Relaxed point defects in In2AlN3 (Cmc21)

Each is one defect in a periodic cell, named by the atoms that it adds and removes. Nearby atoms may have rearranged, and its site needn't be the most stable one. Unless it was free, the lattice is the bulk crystal's, which may come from another functional.

C in place of one N atom (Al12CIn24N35, atomic moments summing to 0.6 μB), loosely relaxed in r2SCAN:
72
Lattice="10.2064 0 0 0 0 10.8834 5.1032 -8.8105 5.4417" pbc="T T T"
N 5.107 -0.766 0.811
In 3.456 -3.974 2.726
In 6.759 -3.953 2.715
Al 10.204 -3.875 2.705
In 1.682 -1.057 2.744
In 8.573 -1.007 2.73
Al 5.117 -0.935 2.709
N 8.663 -4.811 3.26
N 11.747 -4.808 3.268
N 3.598 -1.905 3.272
N 6.663 -1.869 3.265
N 5.113 -5.106 3.533
N 10.202 -2.183 3.537
Al 10.211 -7.874 5.416
In 13.653 -7.791 5.442
Al 5.103 -4.931 5.426
In 8.552 -4.842 5.433
In 11.851 -4.849 5.438
Al 10.2 -2.006 5.428
In 3.455 -1.916 5.436
In 6.753 -1.913 5.436
In 6.756 -7.786 5.46
N 8.676 -6.928 5.954
N 11.748 -6.937 5.98
N 3.556 -4.004 5.986
N 6.642 -4.001 5.989
N 1.539 -1.083 6.006
N 8.662 -1.061 5.988
N 5.093 -6.64 6.26
N 10.203 -3.706 6.256
N 5.102 -0.771 6.251
In 8.579 -6.883 8.139
Al 5.106 -0.931 8.146
In 11.84 -6.878 8.152
Al 5.035 -6.749 8.167
In 6.755 -3.959 8.164
In 3.431 -3.93 8.155
Al 10.205 -3.855 8.152
In 1.652 -1.015 8.185
In 8.552 -1.018 8.161
C 6.669 -7.747 8.657
N 13.73 -7.723 8.712
N 8.672 -4.786 8.708
N 11.743 -4.792 8.712
N 3.562 -1.854 8.717
N 6.646 -1.867 8.711
N 10.225 -8.039 8.97
N 5.071 -5.054 8.978
N 10.204 -2.153 8.979
Al 10.203 -7.879 10.86
In 6.735 -7.812 10.929
In 13.634 -7.785 10.878
Al 5.091 -4.924 10.87
In 8.549 -4.853 10.873
In 11.85 -4.847 10.882
Al 10.202 -2 10.876
In 3.459 -1.917 10.892
In 6.759 -1.912 10.885
N 8.648 -6.948 11.424
N 11.732 -6.933 11.437
N 3.55 -4.004 11.441
N 6.64 -4.004 11.428
N 1.545 -1.075 11.434
N 8.665 -1.062 11.439
N 5.089 -6.639 11.692
N 10.197 -3.709 11.693
In 8.552 -6.897 13.615
In 11.858 -6.891 13.605
Al 5.102 -6.806 13.596
N 6.642 -7.74 14.158
N 13.768 -7.741 14.152
N 10.21 -8.037 14.405

C in place of one N atom (Al12CIn24N35, charge +2, atomic moments summing to 0.7 μB), loosely relaxed in r2SCAN:
72
Lattice="10.2064 0 0 0 0 10.8834 5.1032 -8.8105 5.4417" pbc="T T T"
N 5.101 -0.826 0.809
In 3.419 -4.013 2.693
In 1.647 -1.119 2.747
In 8.546 -1.064 2.684
Al 5.117 -1.007 2.694
In 6.706 -3.989 2.788
Al 10.223 -3.896 2.754
N 6.659 -1.902 3.249
N 8.657 -4.847 3.259
N 11.74 -4.849 3.294
N 3.575 -1.944 3.257
N 5.054 -5.159 3.492
N 10.188 -2.186 3.549
Al 10.186 -7.929 5.449
In 6.688 -7.846 5.401
In 13.586 -7.846 5.399
Al 5.051 -4.972 5.364
In 3.465 -1.959 5.422
Al 10.182 -2.028 5.436
In 6.754 -1.9 5.4
In 8.533 -4.924 5.48
In 11.845 -4.897 5.451
N 6.599 -4.016 5.854
N 8.601 -7.033 6.022
N 11.712 -6.975 6.005
N 3.544 -4.038 5.993
N 1.543 -1.108 5.966
N 8.653 -1.093 5.995
N 5.053 -6.677 6.224
N 10.184 -3.736 6.28
N 5.096 -0.808 6.258
Al 4.785 -6.689 8.042
In 6.501 -3.888 7.985
Al 10.441 -3.75 8.135
In 1.688 -0.993 8.135
In 8.265 -7.436 8.164
In 11.738 -6.919 8.163
In 3.424 -3.913 8.153
In 8.554 -1.059 8.156
Al 5.103 -0.942 8.152
C 8.151 -5.252 8.51
N 13.703 -7.792 8.707
N 11.825 -4.831 8.702
N 3.565 -1.865 8.729
N 6.639 -1.906 8.706
N 10.153 -8.117 8.977
N 5.049 -5.13 8.968
N 9.138 -4.795 9.048
N 10.261 -2.119 8.979
Al 10.185 -7.917 10.87
In 6.764 -7.838 10.898
In 13.62 -7.828 10.885
Al 5.093 -4.976 10.869
In 11.85 -4.881 10.873
In 6.74 -1.979 10.88
Al 10.202 -2.021 10.878
In 3.439 -1.948 10.902
In 8.555 -4.898 11.269
N 11.717 -6.964 11.411
N 3.552 -4.043 11.414
N 8.645 -1.109 11.404
N 8.646 -7.006 11.48
N 6.628 -4.053 11.46
N 1.529 -1.095 11.462
N 5.103 -6.703 11.643
N 10.241 -3.71 11.741
Al 5.077 -6.851 13.557
In 11.837 -6.92 13.59
In 8.551 -6.96 13.67
N 6.62 -7.752 14.142
N 13.745 -7.782 14.122
N 10.21 -8.067 14.437

C in place of one N atom (Al24CIn48N71, charge -1), relaxed in r2SCAN:
144
Lattice="0 -11.7473 5.4417 10.2064 5.8737 5.4417 -10.2064 5.8737 5.4417" pbc="T T T"
Al -0.001 -3.877 2.715
In -1.627 -1.012 2.733
In 1.663 -1.009 2.727
In -3.476 1.92 2.722
In 3.444 1.902 2.727
Al -0.034 2.017 2.7
C 1.55 1.062 3.246
N -1.588 1.082 3.266
N -0.002 -2.189 3.546
N -0.037 3.734 3.536
Al -0.013 -7.869 5.425
In -1.653 -4.843 5.441
Al 0.011 -2.006 5.438
In -3.444 -1.909 5.442
In 3.442 -1.911 5.439
Al -5.102 0.93 5.434
Al 5.108 0.934 5.44
In -1.634 1.028 5.438
In 1.658 1.015 5.397
Al -0.004 3.862 5.435
In 3.453 3.934 5.437
In -3.447 3.954 5.448
In 1.652 -4.855 5.454
In -6.747 3.953 5.452
In 6.756 3.957 5.455
N -1.551 -6.927 5.987
N 1.536 -6.946 5.995
N -3.563 -3.997 5.994
N 3.564 -4.007 5.998
N -1.536 -1.066 5.996
N 1.544 -1.085 6.034
N -6.643 1.86 5.995
N -3.559 1.864 5.995
N 3.58 1.866 6.032
N 6.654 1.868 6.001
N -8.657 4.777 5.965
N -1.541 4.807 6.002
N 1.544 4.797 5.995
N 8.669 4.802 5.996
N -0.046 -9.566 6.234
N -0.003 -3.714 6.264
N -5.099 -0.775 6.26
N 5.104 -0.776 6.264
N -0.003 2.169 6.28
N -5.096 5.102 6.26
N 5.099 5.099 6.26
In -1.666 -6.879 8.161
In 1.651 -6.922 8.175
Al -5.105 -6.808 8.155
Al 5.11 -6.801 8.157
In -6.763 -3.961 8.2
In -3.454 -3.952 8.165
In 3.447 -3.959 8.168
In 6.753 -3.954 8.167
Al 0.001 -3.874 8.159
In -8.554 -1.022 8.172
In -1.643 -1.021 8.168
In 1.657 -1.02 8.179
In 8.551 -1.02 8.163
Al -5.099 -0.937 8.156
Al 5.102 -0.936 8.16
In -6.75 1.906 8.17
In -3.447 1.91 8.166
In 3.449 1.911 8.178
In 6.752 1.921 8.171
Al 0.003 1.999 8.163
In -1.645 4.85 8.171
In 1.656 4.844 8.167
Al -5.097 4.936 8.161
Al 5.102 4.936 8.156
In -3.449 7.789 8.169
In 3.443 7.788 8.17
Al 0.002 7.871 8.152
N -3.568 -7.739 8.718
N 3.579 -7.726 8.714
N -1.548 -4.795 8.718
N 1.541 -4.817 8.714
N -6.643 -1.864 8.717
N -3.556 -1.867 8.717
N 3.566 -1.872 8.733
N 6.646 -1.869 8.716
N -8.664 1.061 8.72
N -1.539 1.064 8.728
N 1.541 1.067 8.743
N 8.66 1.063 8.712
N -6.622 3.972 8.715
N -3.55 3.996 8.714
N 3.563 4.003 8.731
N 6.652 4.01 8.713
N -1.536 6.938 8.715
N 1.54 6.935 8.718
N -5.095 -5.105 8.975
N 5.106 -5.094 8.978
N 0.002 -2.169 8.99
N -5.095 0.764 8.981
N 5.106 0.768 8.991
N 0.005 3.706 8.989
N -5.068 6.641 8.987
N 5.089 6.642 8.981
N -0.007 9.574 8.975
Al -5.095 -4.939 10.872
In -1.649 -4.856 10.889
In 1.652 -4.866 10.884
Al 5.096 -4.943 10.874
In 8.541 -4.858 10.885
Al 0.003 -2.006 10.884
In -6.753 -1.913 10.895
In -3.449 -1.917 10.889
In 3.448 -1.918 10.902
In 6.753 -1.915 10.886
Al -5.1 0.934 10.876
Al 5.103 0.935 10.884
In -1.649 1.019 10.897
In 1.655 1.017 10.908
Al 0.002 3.867 10.882
In -3.457 3.957 10.884
In 3.454 3.952 10.901
In -1.651 6.89 10.886
In 1.653 6.891 10.89
Al 0.002 9.734 10.872
In -8.56 -4.852 10.959
N -6.623 -3.991 11.406
N -3.553 -4.003 11.436
N 3.556 -4.009 11.44
N 6.631 -4.001 11.432
N -1.539 -1.07 11.441
N -3.559 1.869 11.437
N -1.543 4.801 11.434
N 1.543 4.803 11.442
N 1.541 -1.07 11.459
N 3.563 1.866 11.46
N 0.005 -3.715 11.7
N -5.094 -0.769 11.701
N 5.103 -0.773 11.702
N 0.002 2.163 11.712
N -0.001 8.028 11.7
In -1.651 -1.023 13.612
In 1.65 -1.013 13.641
Al 0.001 2 13.611
N -3.556 -1.867 14.162
N 3.564 -1.872 14.156
N -1.548 1.066 14.153
N 1.536 1.071 14.193
N -0.005 3.716 14.414

V in place of one In atom (Al12In23N36V, charge +2), relaxed in r2SCAN:
72
Lattice="10.2064 0 0 0 0 10.8834 5.1032 -8.8105 5.4417" pbc="T T T"
N 5.088 -0.774 0.818
In 3.451 -3.961 2.711
In 6.764 -3.935 2.699
Al 10.224 -3.856 2.705
In 1.658 -0.998 2.737
In 8.546 -1.022 2.732
Al 5.097 -0.931 2.715
N 8.67 -4.797 3.276
N 11.753 -4.81 3.259
N 3.545 -1.872 3.257
N 6.639 -1.862 3.274
N 5.119 -5.079 3.525
N 10.224 -2.146 3.523
Al 10.178 -7.916 5.405
V 6.761 -7.799 5.418
In 13.622 -7.812 5.445
Al 5.155 -4.939 5.402
In 11.857 -4.862 5.426
In 8.528 -4.836 5.433
In 3.457 -1.959 5.445
Al 10.206 -2.001 5.43
In 6.754 -1.908 5.444
N 8.424 -7.094 5.895
N 11.695 -6.946 5.995
N 3.584 -4.081 6.002
N 6.653 -4.003 6.008
N 1.552 -1.075 6.026
N 8.668 -1.056 5.972
N 5.346 -6.786 6.145
N 10.197 -3.728 6.24
N 5.089 -0.784 6.244
Al 10.214 -3.876 8.142
In 8.546 -1.011 8.14
Al 5.1 -0.937 8.138
In 8.532 -6.905 8.177
In 11.846 -6.884 8.174
Al 5.151 -6.83 8.152
In 3.456 -3.975 8.176
In 6.763 -3.943 8.178
In 1.659 -1.049 8.183
N 6.659 -7.753 8.747
N 13.784 -7.726 8.658
N 8.672 -4.824 8.689
N 11.751 -4.801 8.711
N 3.558 -1.872 8.719
N 6.646 -1.858 8.71
N 10.184 -8.028 8.967
N 5.121 -5.124 8.957
N 10.201 -2.154 8.968
Al 10.177 -1.953 10.847
Al 10.202 -7.879 10.875
In 6.764 -7.795 10.9
In 13.674 -7.777 10.865
Al 5.119 -4.946 10.871
In 8.579 -4.839 10.88
In 11.858 -4.85 10.878
In 3.467 -1.904 10.877
In 6.748 -1.915 10.88
N 1.517 -0.788 11.34
N 11.757 -6.945 11.415
N 3.562 -3.987 11.417
N 6.661 -4.003 11.413
N 8.647 -1.057 11.444
N 8.66 -6.934 11.468
N 5.128 -6.654 11.746
N 10.238 -3.649 11.69
In 8.577 -6.87 13.625
In 11.856 -6.891 13.589
Al 5.074 -6.787 13.646
N 13.759 -7.739 14.177
N 10.194 -8.039 14.408
N 6.626 -7.73 14.46

V in place of one In atom (Al12In23N36V, atomic moments summing to 1.8 μB), loosely relaxed in r2SCAN:
72
Lattice="10.2064 0 0 0 0 10.8834 5.1032 -8.8105 5.4417" pbc="T T T"
N 5.101 -0.77 0.817
In 3.451 -3.954 2.716
In 6.761 -3.953 2.707
Al 10.216 -3.865 2.707
In 1.651 -1.006 2.681
In 8.555 -1.018 2.723
Al 5.103 -0.932 2.713
N 8.669 -4.8 3.264
N 11.752 -4.81 3.268
N 3.553 -1.864 3.267
N 6.646 -1.87 3.273
N 5.106 -5.089 3.526
N 10.219 -2.155 3.525
Al 10.19 -7.881 5.426
V 6.762 -7.794 5.45
In 13.686 -7.782 5.45
Al 5.119 -4.958 5.423
In 8.542 -4.88 5.435
In 11.856 -4.859 5.44
Al 10.205 -2.003 5.428
In 3.442 -1.925 5.448
In 6.754 -1.916 5.445
N 8.566 -7.006 5.94
N 11.741 -6.948 5.989
N 3.567 -4.026 5.99
N 6.646 -4.006 5.988
N 1.538 -1.072 6.017
N 8.663 -1.063 5.984
N 5.207 -6.699 6.212
N 10.194 -3.72 6.245
N 5.098 -0.775 6.249
In 8.543 -6.904 8.129
Al 5.126 -6.812 8.13
Al 10.21 -3.868 8.145
Al 5.106 -0.931 8.146
In 11.857 -6.894 8.165
In 3.457 -3.954 8.163
In 6.763 -3.956 8.162
In 1.65 -0.993 8.199
In 8.553 -1.014 8.156
N 6.648 -7.747 8.726
N 13.779 -7.734 8.696
N 8.673 -4.818 8.704
N 11.752 -4.803 8.71
N 3.564 -1.864 8.711
N 6.647 -1.869 8.709
N 10.195 -8.032 8.971
N 5.109 -5.107 8.964
N 10.201 -2.163 8.972
Al 10.197 -7.875 10.874
In 6.761 -7.796 10.89
In 13.67 -7.781 10.879
Al 5.106 -4.941 10.867
In 8.565 -4.861 10.886
In 11.858 -4.853 10.884
Al 10.203 -1.978 10.864
In 3.437 -1.889 10.885
In 6.749 -1.914 10.882
N 11.751 -6.947 11.423
N 3.56 -3.99 11.422
N 6.651 -4.008 11.418
N 8.654 -1.065 11.432
N 1.527 -0.947 11.374
N 8.659 -6.944 11.463
N 5.117 -6.646 11.717
N 10.218 -3.689 11.692
In 8.531 -6.901 13.645
In 11.857 -6.897 13.599
Al 5.116 -6.809 13.625
N 13.768 -7.738 14.155
N 6.637 -7.738 14.305
N 10.208 -8.039 14.417

V in place of one In atom (Al12In23N36V, charge +1, atomic moments summing to 0.9 μB), loosely relaxed in r2SCAN:
72
Lattice="10.2064 0 0 0 0 10.8834 5.1032 -8.8105 5.4417" pbc="T T T"
N 5.089 -0.768 0.816
In 3.453 -3.959 2.714
In 6.758 -3.939 2.704
Al 10.215 -3.856 2.701
In 1.652 -0.991 2.707
In 8.547 -1.016 2.726
Al 5.095 -0.928 2.711
N 8.666 -4.794 3.26
N 11.75 -4.804 3.258
N 3.542 -1.866 3.256
N 6.638 -1.859 3.271
N 5.113 -5.08 3.527
N 10.223 -2.145 3.519
Al 10.175 -7.896 5.414
V 6.763 -7.807 5.438
In 13.658 -7.794 5.45
Al 5.142 -4.953 5.415
In 8.524 -4.851 5.425
In 11.854 -4.857 5.429
Al 10.205 -1.998 5.427
In 3.446 -1.944 5.443
In 6.75 -1.909 5.443
N 8.474 -7.035 5.905
N 11.712 -6.943 5.993
N 3.576 -4.057 5.996
N 6.646 -3.994 6.001
N 1.543 -1.07 6.025
N 8.663 -1.055 5.977
N 5.293 -6.745 6.192
N 10.191 -3.722 6.236
N 5.088 -0.777 6.244
In 8.53 -6.907 8.149
Al 5.139 -6.822 8.142
Al 10.208 -3.874 8.138
In 8.548 -1.007 8.149
Al 5.099 -0.933 8.141
In 11.848 -6.886 8.171
In 3.457 -3.968 8.172
In 6.759 -3.949 8.171
In 1.659 -1.02 8.192
N 6.652 -7.749 8.744
N 13.777 -7.726 8.679
N 8.669 -4.824 8.693
N 11.748 -4.8 8.707
N 3.561 -1.874 8.715
N 6.645 -1.861 8.704
N 10.184 -8.026 8.967
N 5.114 -5.118 8.967
N 10.198 -2.159 8.962
Al 10.175 -1.961 10.846
Al 10.196 -7.874 10.874
In 6.763 -7.793 10.894
In 13.674 -7.774 10.874
Al 5.114 -4.939 10.874
In 8.568 -4.845 10.882
In 11.856 -4.847 10.877
In 3.447 -1.89 10.878
In 6.741 -1.906 10.876
N 1.502 -0.855 11.338
N 11.751 -6.942 11.418
N 3.558 -3.984 11.42
N 6.656 -3.995 11.416
N 8.641 -1.058 11.439
N 8.659 -6.934 11.469
N 5.125 -6.647 11.742
N 10.229 -3.662 11.686
In 8.549 -6.889 13.64
In 11.854 -6.891 13.595
Al 5.096 -6.799 13.651
N 13.758 -7.735 14.17
N 10.201 -8.037 14.411
N 6.632 -7.741 14.398

Co in place of one In atom (Al12CoIn23N36, atomic moments summing to 3.6 μB), loosely relaxed in r2SCAN:
72
Lattice="10.2064 0 0 0 0 10.8834 5.1032 -8.8105 5.4417" pbc="T T T"
N 5.092 -0.773 0.817
In 3.457 -3.955 2.719
In 6.761 -3.948 2.712
Al 10.216 -3.86 2.707
In 1.651 -0.984 2.675
In 8.553 -1.019 2.724
Al 5.095 -0.93 2.712
N 8.669 -4.798 3.264
N 11.753 -4.807 3.263
N 3.544 -1.863 3.264
N 6.641 -1.862 3.271
N 5.112 -5.085 3.532
N 10.225 -2.148 3.523
Al 10.177 -7.89 5.418
Co 6.762 -7.796 5.42
Al 5.141 -4.977 5.428
In 8.531 -4.88 5.436
In 11.858 -4.863 5.437
Al 10.21 -2.002 5.428
In 3.441 -1.939 5.446
In 6.754 -1.919 5.443
In 13.698 -7.788 5.453
N 8.53 -7.015 5.905
N 11.732 -6.953 5.987
N 3.578 -4.048 5.996
N 6.648 -4.001 6
N 1.542 -1.074 6.03
N 8.665 -1.061 5.98
N 5.25 -6.728 6.216
N 10.195 -3.724 6.239
N 5.095 -0.779 6.245
In 8.524 -6.915 8.109
Al 5.137 -6.819 8.134
Al 10.209 -3.875 8.14
Al 5.1 -0.936 8.143
In 11.852 -6.893 8.162
In 3.458 -3.963 8.171
In 6.763 -3.959 8.17
In 1.656 -0.998 8.209
In 8.554 -1.013 8.154
N 13.777 -7.732 8.691
N 8.673 -4.83 8.698
N 11.751 -4.805 8.708
N 3.564 -1.874 8.717
N 6.647 -1.867 8.704
N 6.651 -7.746 8.751
N 10.186 -8.027 8.966
N 5.111 -5.113 8.972
N 10.199 -2.166 8.965
Al 10.198 -7.875 10.872
In 6.766 -7.797 10.897
In 13.676 -7.779 10.878
Al 5.111 -4.937 10.876
In 8.569 -4.857 10.882
In 11.861 -4.847 10.88
Al 10.193 -1.966 10.855
In 3.419 -1.872 10.887
In 6.742 -1.907 10.878
N 11.753 -6.944 11.421
N 3.561 -3.981 11.424
N 6.657 -4 11.421
N 8.645 -1.064 11.436
N 1.502 -0.903 11.358
N 8.665 -6.94 11.469
N 5.122 -6.645 11.732
N 10.224 -3.677 11.69
In 8.54 -6.901 13.648
In 11.86 -6.895 13.601
Al 5.116 -6.806 13.644
N 13.768 -7.739 14.163
N 6.644 -7.739 14.328
N 10.21 -8.042 14.409

Co in place of one In atom (Al12CoIn23N36, charge +2), loosely relaxed in r2SCAN:
72
Lattice="10.2064 0 0 0 0 10.8834 5.1032 -8.8105 5.4417" pbc="T T T"
N 5.077 -0.785 0.82
In 3.442 -3.964 2.707
In 6.756 -3.936 2.693
Al 10.217 -3.85 2.708
In 1.648 -0.986 2.726
In 8.537 -1.023 2.734
Al 5.082 -0.937 2.717
N 8.662 -4.79 3.269
N 11.744 -4.812 3.257
N 3.53 -1.879 3.26
N 6.629 -1.864 3.272
N 5.112 -5.076 3.52
N 10.22 -2.14 3.526
Al 10.154 -7.937 5.393
Co 6.747 -7.806 5.415
In 13.622 -7.813 5.446
Al 5.166 -4.955 5.393
In 11.843 -4.869 5.425
In 8.507 -4.85 5.426
In 3.441 -1.973 5.45
Al 10.197 -2.004 5.434
In 6.747 -1.912 5.441
N 8.377 -7.104 5.887
N 11.665 -6.953 5.994
N 3.582 -4.111 6.004
N 6.647 -4.001 6.01
N 1.543 -1.088 6.049
N 8.658 -1.054 5.971
N 5.355 -6.808 6.137
N 10.181 -3.737 6.237
N 5.076 -0.794 6.238
Al 10.2 -3.882 8.141
In 8.534 -1.01 8.138
Al 5.088 -0.946 8.132
In 8.502 -6.916 8.164
In 11.826 -6.889 8.175
Al 5.156 -6.848 8.151
In 3.45 -3.99 8.177
In 6.756 -3.951 8.178
In 1.652 -1.046 8.21
N 13.772 -7.724 8.651
N 8.663 -4.835 8.693
N 11.74 -4.804 8.709
N 3.553 -1.888 8.716
N 6.636 -1.865 8.704
N 6.649 -7.763 8.774
N 10.163 -8.031 8.964
N 5.115 -5.137 8.956
N 10.182 -2.16 8.962
Al 10.157 -1.939 10.832
Al 10.185 -7.886 10.875
In 6.765 -7.81 10.914
In 13.668 -7.777 10.862
Al 5.118 -4.953 10.872
In 11.849 -4.854 10.876
In 8.577 -4.845 10.884
In 3.458 -1.902 10.869
In 6.737 -1.918 10.872
N 1.514 -0.754 11.325
N 11.746 -6.952 11.411
N 3.555 -3.992 11.413
N 6.658 -4.005 11.408
N 8.63 -1.056 11.446
N 8.653 -6.935 11.484
N 10.245 -3.631 11.689
N 5.128 -6.663 11.761
In 8.554 -6.877 13.648
In 11.838 -6.894 13.586
Al 5.06 -6.79 13.668
N 13.739 -7.741 14.178
N 10.184 -8.05 14.401
N 6.622 -7.739 14.482

Co in place of one In atom (Al12CoIn23N36, charge +4, atomic moments summing to 1.9 μB), loosely relaxed in r2SCAN:
72
Lattice="10.2064 0 0 0 0 10.8834 5.1032 -8.8105 5.4417" pbc="T T T"
N 1.514 -0.982 0.627
N 5.097 -0.758 0.823
In 3.472 -3.926 2.729
In 6.747 -3.948 2.722
Al 10.256 -3.847 2.72
In 8.565 -1.015 2.737
Al 5.128 -0.933 2.722
In 1.671 -1.081 2.817
N 8.693 -4.799 3.291
N 11.78 -4.797 3.281
N 3.592 -1.856 3.294
N 6.661 -1.874 3.28
N 5.12 -5.101 3.553
N 10.201 -2.17 3.574
Al 10.572 -8.073 5.308
Al 5.126 -4.95 5.441
In 11.906 -4.837 5.438
In 8.557 -4.55 5.392
In 6.744 -1.871 5.446
In 13.738 -7.806 5.47
Al 10.222 -1.967 5.451
In 3.497 -1.934 5.458
Co 6.531 -7.917 6.049
N 11.781 -6.922 6.002
N 3.595 -4.015 6.022
N 6.648 -3.997 6.01
N 8.669 -1.082 6.016
N 1.571 -1.047 6.004
N 5.139 -6.654 6.325
N 10.259 -3.695 6.278
N 5.108 -0.759 6.269
In 1.675 -1.212 8.129
Al 5.125 -0.947 8.145
In 11.9 -6.873 8.179
Al 5.083 -6.782 8.226
In 3.475 -3.969 8.19
In 6.74 -3.941 8.18
Al 10.234 -3.884 8.172
In 8.556 -1.035 8.176
In 8.565 -6.885 8.515
N 6.654 -7.756 8.663
N 13.78 -7.747 8.742
N 8.665 -4.795 8.686
N 11.767 -4.801 8.727
N 3.58 -1.852 8.741
N 6.652 -1.862 8.745
N 10.256 -8.036 8.974
N 5.122 -5.089 9.008
N 10.212 -2.165 9.007
Al 10.261 -7.884 10.88
In 6.727 -7.788 10.919
In 13.654 -7.81 10.895
Al 5.101 -4.915 10.889
In 8.579 -4.77 10.895
In 11.883 -4.837 10.896
In 6.779 -1.972 10.91
Al 10.198 -1.977 10.902
In 3.427 -1.874 10.903
N 8.675 -6.919 11.343
N 11.768 -6.927 11.449
N 3.569 -3.96 11.448
N 6.658 -4.026 11.456
N 8.65 -1.068 11.451
N 5.106 -6.641 11.71
N 10.236 -3.684 11.715
In 8.804 -6.785 13.473
In 11.96 -6.858 13.593
Al 4.991 -6.718 13.561
N 13.819 -7.764 14.193
N 6.747 -7.657 14.177
N 10.258 -8.023 14.395
N 7.019 -7.572 15.391

Co in place of one In atom (Al12CoIn23N36, charge -2, atomic moments summing to 2.1 μB), loosely relaxed in r2SCAN:
72
Lattice="10.2064 0 0 0 0 10.8834 5.1032 -8.8105 5.4417" pbc="T T T"
N 5.098 -0.774 0.819
In 6.761 -3.956 2.716
In 3.457 -3.949 2.716
Al 10.213 -3.862 2.712
In 1.647 -0.982 2.657
In 8.56 -1.02 2.718
Al 5.097 -0.93 2.711
N 8.673 -4.797 3.267
N 11.754 -4.803 3.266
N 3.551 -1.859 3.268
N 6.644 -1.863 3.267
N 5.105 -5.088 3.532
N 10.225 -2.154 3.533
Al 10.183 -7.882 5.425
Co 6.749 -7.791 5.422
Al 5.129 -4.975 5.434
In 8.532 -4.905 5.445
In 11.858 -4.862 5.442
Al 10.21 -2.006 5.433
In 3.433 -1.924 5.445
In 6.754 -1.918 5.441
In 13.723 -7.783 5.453
N 8.582 -7.008 5.93
N 11.749 -6.954 5.979
N 3.571 -4.024 5.99
N 6.645 -3.997 5.991
N 1.534 -1.073 6.029
N 8.665 -1.063 5.983
N 5.201 -6.686 6.228
N 10.193 -3.719 6.248
N 5.097 -0.773 6.248
In 8.528 -6.915 8.093
Al 5.13 -6.815 8.117
Al 10.205 -3.874 8.144
Al 5.101 -0.934 8.144
In 11.854 -6.897 8.153
In 3.459 -3.957 8.165
In 6.764 -3.963 8.164
In 1.65 -0.979 8.221
In 8.56 -1.015 8.161
N 6.646 -7.739 8.75
N 13.777 -7.735 8.696
N 8.673 -4.826 8.707
N 11.751 -4.805 8.706
N 3.568 -1.871 8.709
N 6.647 -1.869 8.701
N 10.195 -8.033 8.973
N 5.11 -5.112 8.973
N 10.201 -2.175 8.975
Al 10.198 -7.873 10.872
In 6.765 -7.794 10.898
In 13.669 -7.78 10.876
Al 5.108 -4.938 10.871
In 8.565 -4.863 10.887
In 11.861 -4.846 10.88
Al 10.215 -1.975 10.868
In 3.41 -1.87 10.886
In 6.745 -1.907 10.877
N 11.748 -6.941 11.425
N 3.564 -3.987 11.422
N 6.65 -4.002 11.422
N 8.652 -1.074 11.43
N 1.518 -0.956 11.375
N 8.668 -6.943 11.469
N 5.111 -6.639 11.718
N 10.217 -3.689 11.699
In 11.858 -6.896 13.607
Al 5.119 -6.811 13.628
In 8.521 -6.91 13.664
N 13.767 -7.74 14.153
N 6.632 -7.731 14.265
N 10.217 -8.047 14.413

Co in place of one In atom (Al12CoIn23N36, charge -1, atomic moments summing to 2.8 μB), loosely relaxed in r2SCAN:
72
Lattice="10.2064 0 0 0 0 10.8834 5.1032 -8.8105 5.4417" pbc="T T T"
N 5.103 -0.776 0.815
In 6.76 -3.956 2.717
In 3.457 -3.946 2.718
Al 10.213 -3.861 2.711
In 1.647 -0.98 2.656
In 8.559 -1.019 2.718
Al 5.099 -0.929 2.71
N 8.67 -4.797 3.267
N 11.754 -4.802 3.266
N 3.549 -1.856 3.268
N 6.645 -1.865 3.269
N 5.103 -5.085 3.529
N 10.223 -2.151 3.529
Al 10.185 -7.88 5.425
Co 6.755 -7.791 5.421
Al 5.128 -4.974 5.433
In 8.533 -4.907 5.444
In 11.858 -4.864 5.443
Al 10.211 -2.004 5.431
In 3.434 -1.922 5.444
In 6.755 -1.919 5.442
In 13.727 -7.784 5.453
N 8.585 -7.006 5.934
N 11.754 -6.956 5.98
N 3.569 -4.022 5.989
N 6.648 -3.998 5.993
N 1.537 -1.074 6.03
N 8.664 -1.062 5.984
N 5.197 -6.686 6.228
N 10.193 -3.723 6.243
N 5.099 -0.775 6.246
In 8.525 -6.918 8.095
Al 5.129 -6.815 8.118
Al 10.204 -3.875 8.143
Al 5.102 -0.934 8.145
In 11.854 -6.898 8.153
In 3.457 -3.958 8.164
In 6.763 -3.964 8.164
In 1.649 -0.98 8.223
In 8.56 -1.014 8.162
N 13.774 -7.737 8.7
N 8.669 -4.828 8.708
N 11.75 -4.808 8.706
N 3.566 -1.873 8.709
N 6.648 -1.871 8.702
N 6.644 -7.74 8.753
N 10.194 -8.03 8.971
N 5.107 -5.108 8.971
N 10.197 -2.174 8.972
Al 10.198 -7.871 10.872
In 6.764 -7.795 10.901
In 13.671 -7.779 10.878
Al 5.107 -4.937 10.871
In 8.564 -4.864 10.886
In 11.864 -4.845 10.88
Al 10.216 -1.975 10.867
In 3.412 -1.868 10.886
In 6.747 -1.909 10.878
N 11.751 -6.939 11.426
N 3.563 -3.985 11.424
N 6.652 -4.003 11.424
N 8.653 -1.075 11.431
N 1.521 -0.96 11.377
N 8.667 -6.942 11.471
N 5.11 -6.641 11.715
N 10.217 -3.695 11.694
In 11.857 -6.894 13.608
Al 5.12 -6.811 13.627
In 8.519 -6.91 13.666
N 13.764 -7.739 14.153
N 6.633 -7.734 14.261
N 10.215 -8.043 14.41
